Relaxed structures: Cmcm ZrSi2(001) on C2/c Nb2O5(100)

3 cells of ZrSi2(001) on 3 of Nb2O5(100), with [1-10] along [011]; the film is strained by +2.8% and −3.7% in the plane and +0.2% along its normal. The learned potential PET-MAD placed the film on the substrate, for up to three pairs of terminations. DFT then relaxed up to 6 Å on each side of the interface, with the rest of the substrate held and the rest of the film rigid, and the same atoms of each slab alone.

The interface (36 Nb, 90 O, 42 Si and 21 Zr atoms), relaxed in r2SCAN+rVV10:
189
Lattice="4.868 5.5447 0 -9.7361 5.5447 0 0 0 44.8" pbc="T T F"
O -0.14 2.349 7.192
O -4.726 5.122 7.196
O 0.142 5.122 7.196
O -5.008 7.894 7.192
O -0.14 7.894 7.192
O -4.726 10.666 7.196
Nb -1.086 0.767 7.994
O -2.537 2.125 7.978
Nb -3.791 3.539 7.993
Nb 1.077 3.539 7.993
O -7.199 4.896 7.975
O -2.331 4.896 7.975
O 2.537 4.896 7.975
Nb -5.954 6.312 7.994
Nb -1.086 6.312 7.994
O -7.405 7.67 7.978
O -2.537 7.67 7.978
Nb -3.791 9.084 7.993
O -0.515 0.87 9.784
O -4.355 3.641 9.785
O 0.513 3.641 9.785
O -5.383 6.415 9.784
O -0.515 6.415 9.784
O -4.355 9.186 9.785
O -2.154 2.777 11.121
O -7.583 5.55 11.121
O -2.716 5.55 11.121
O 2.153 5.55 11.121
O -7.022 8.322 11.121
O -2.154 8.322 11.121
Nb -1.183 1.32 11.522
Nb -3.684 4.093 11.522
Nb 1.184 4.093 11.522
Nb -6.051 6.865 11.522
Nb -1.183 6.865 11.522
Nb -3.684 9.637 11.522
O 0.352 2.2 12.328
O -5.22 4.972 12.328
O -0.352 4.972 12.328
O -4.516 7.744 12.328
O 0.352 7.744 12.328
O -5.22 10.517 12.328
O -2.786 3.915 13.42
O 2.082 3.915 13.42
O -6.95 6.687 13.42
O -2.082 6.687 13.42
O 2.786 6.687 13.42
O -2.786 9.459 13.42
Nb 1.259 2.033 14.235
Nb -6.127 4.805 14.235
Nb -1.259 4.805 14.235
Nb 3.609 4.805 14.235
Nb -3.609 7.578 14.235
Nb 1.259 7.578 14.235
O 0.276 0.571 14.617
O -5.144 3.344 14.617
O -0.276 3.344 14.617
O -4.592 6.116 14.617
O 0.276 6.116 14.617
O -5.144 8.888 14.617
O -2.92 2.5 15.957
O 1.948 2.5 15.957
O -6.816 5.272 15.957
O -1.948 5.272 15.957
O 2.92 5.272 15.957
O -2.92 8.045 15.957
O -0.276 1.657 17.296
O -4.592 4.429 17.296
O 0.276 4.429 17.296
O -5.144 7.201 17.296
O -0.276 7.201 17.296
O -4.592 9.974 17.296
Nb -3.609 2.967 17.678
Nb 1.259 2.967 17.678
Nb -6.127 5.739 17.678
Nb -1.259 5.739 17.678
Nb 3.609 5.739 17.678
Nb -3.609 8.512 17.678
O -2.082 3.858 18.494
O 2.786 3.858 18.494
O -7.654 6.63 18.494
O -2.786 6.63 18.494
O 2.082 6.63 18.494
O -2.082 9.403 18.494
O -4.521 2.793 19.592
O 0.357 2.789 19.585
O -5.209 5.592 19.599
O -0.336 5.561 19.574
O 4.513 5.573 19.583
O -4.515 8.337 19.591
Nb -6.066 3.71 20.342
Nb -6.067 9.236 20.346
Nb -1.195 3.699 20.375
Nb -8.578 6.481 20.413
Nb 1.182 6.462 20.378
Nb -3.706 6.495 20.465
O -2.179 2.234 20.81
O -7.565 5.026 20.795
O -2.687 5.039 20.812
O 2.192 5.02 20.833
O -7.032 7.79 20.834
O -2.172 7.811 20.843
O -0.427 4.132 22.084
O -5.316 4.201 22.076
O 0.444 6.818 22.133
O -5.265 9.701 22.094
O 0.485 1.28 22.181
O -4.307 6.913 22.267
O -2.667 3.243 23.399
O 2.156 3.363 23.676
Nb 3.735 4.443 23.746
O -2.073 6.082 23.684
Nb -1.13 4.356 23.819
Nb -5.873 4.6 23.796
O -7.045 6.087 23.816
Nb 1.226 7.259 23.782
Nb 1.175 1.761 23.893
Nb -3.436 7.307 23.955
O 2.81 6.144 24.082
O -2.64 9.091 24.103
O -4.973 2.925 24.545
O -0.422 2.619 24.61
O 0.352 5.321 24.683
O -5.247 8.448 24.813
O -9.539 5.456 24.893
O -4.566 5.776 24.858
Zr -1.258 1.146 26.224
Zr -7.936 4.739 26.29
Si 0.89 5.674 26.286
Si -5.953 8.065 26.318
Si -5.262 5.7 26.492
Si -2.403 7.383 26.529
Zr -4.607 2.821 26.608
Si -2.064 3.923 26.614
Si 1.418 1.92 26.7
Si -0.406 2.987 28.199
Zr 2.218 3.964 28.244
Si -4.953 10.498 28.169
Si -3.647 4.823 28.262
Zr -1.035 5.795 28.332
Si 1.679 6.906 28.31
Si -1.746 8.737 28.306
Si -6.931 6.575 28.432
Zr -4.351 7.58 28.405
Zr -1.292 1.051 30.145
Si 1.273 2.026 30.14
Zr -4.574 2.909 30.15
Si 0.939 5.526 30.129
Si -5.602 9.233 30.127
Si -1.969 3.865 30.153
Zr -7.851 4.743 30.172
Si -5.235 5.67 30.201
Si -2.337 7.347 30.178
Si -0.397 2.97 32.002
Zr 2.187 3.912 32.004
Si -3.642 4.818 32.002
Zr -1.058 5.761 32.004
Si -6.888 6.666 32.002
Si 1.584 6.883 32.003
Zr -4.303 7.609 32.004
Si -1.661 8.732 32.003
Si -4.907 10.58 32.003
Zr -1.313 1.073 33.815
Si 1.278 2.018 33.799
Zr -4.559 2.922 33.815
Si -1.968 3.866 33.799
Zr -7.804 4.77 33.815
Si 0.899 5.478 33.841
Si -5.213 5.714 33.799
Si -2.346 7.326 33.841
Si -5.592 9.174 33.841
Si -0.392 2.954 35.699
Zr 2.189 3.933 35.712
Si -3.638 4.802 35.699
Zr -1.057 5.781 35.712
Si -6.883 6.65 35.699
Si 1.569 6.868 35.667
Zr -4.302 7.629 35.712
Si -1.676 8.716 35.667
Si -4.921 10.565 35.667
Si 1.242 1.941 37.344
Si -2.003 3.789 37.344
Si -5.249 5.638 37.344
Zr -1.344 1.052 37.44
Zr -4.59 2.9 37.44
Zr -7.835 4.749 37.44
Si 0.951 5.723 37.639
Si -2.294 7.572 37.639
Si -5.54 9.42 37.639

The strained slab of Cmcm ZrSi2(001) alone (42 Si and 21 Zr atoms), relaxed in r2SCAN+rVV10:
63
Lattice="4.868 5.5447 0 -9.7361 5.5447 0 0 0 25.6" pbc="T T F"
Si 0.931 5.705 7.173
Si -2.314 7.553 7.173
Si -5.56 9.402 7.173
Zr -1.365 1.035 7.335
Zr -4.61 2.884 7.335
Zr -7.855 4.732 7.335
Si 1.235 1.972 7.392
Si -2.01 3.82 7.392
Si -5.256 5.669 7.392
Si -0.403 2.955 9.04
Si -3.648 4.803 9.04
Si -6.893 6.652 9.04
Zr 2.167 3.956 9.075
Zr -1.078 5.804 9.075
Si 1.566 6.894 9.115
Zr -4.323 7.653 9.075
Si -1.679 8.742 9.115
Si -4.924 10.59 9.115
Si 1.239 2.022 10.947
Si -2.006 3.87 10.947
Si 0.87 5.506 10.943
Si -5.252 5.718 10.947
Si -2.375 7.354 10.943
Si -5.62 9.203 10.943
Zr -1.354 1.065 10.966
Zr -4.599 2.913 10.966
Zr -7.845 4.761 10.966
Si -0.429 2.975 12.803
Zr 2.156 3.918 12.804
Si -3.674 4.824 12.803
Zr -1.09 5.766 12.804
Si -6.92 6.672 12.803
Si 1.552 6.889 12.803
Zr -4.335 7.614 12.804
Si -1.693 8.737 12.803
Si -4.939 10.585 12.803
Zr -1.345 1.079 14.615
Si 1.246 2.023 14.599
Zr -4.59 2.927 14.615
Si -2 3.871 14.599
Zr -7.836 4.775 14.615
Si 0.867 5.483 14.641
Si -5.245 5.72 14.599
Si -2.378 7.331 14.641
Si -5.624 9.18 14.641
Si -0.424 2.959 16.5
Zr 2.157 3.938 16.512
Si -3.669 4.808 16.5
Zr -1.089 5.786 16.512
Si -6.915 6.656 16.5
Si 1.537 6.874 16.468
Zr -4.334 7.634 16.512
Si -1.708 8.722 16.468
Si -4.953 10.57 16.468
Si 1.21 1.947 18.144
Si -2.035 3.795 18.144
Si -5.281 5.643 18.144
Zr -1.376 1.057 18.24
Zr -4.622 2.906 18.24
Zr -7.867 4.754 18.24
Si 0.919 5.729 18.439
Si -2.326 7.577 18.439
Si -5.572 9.425 18.439
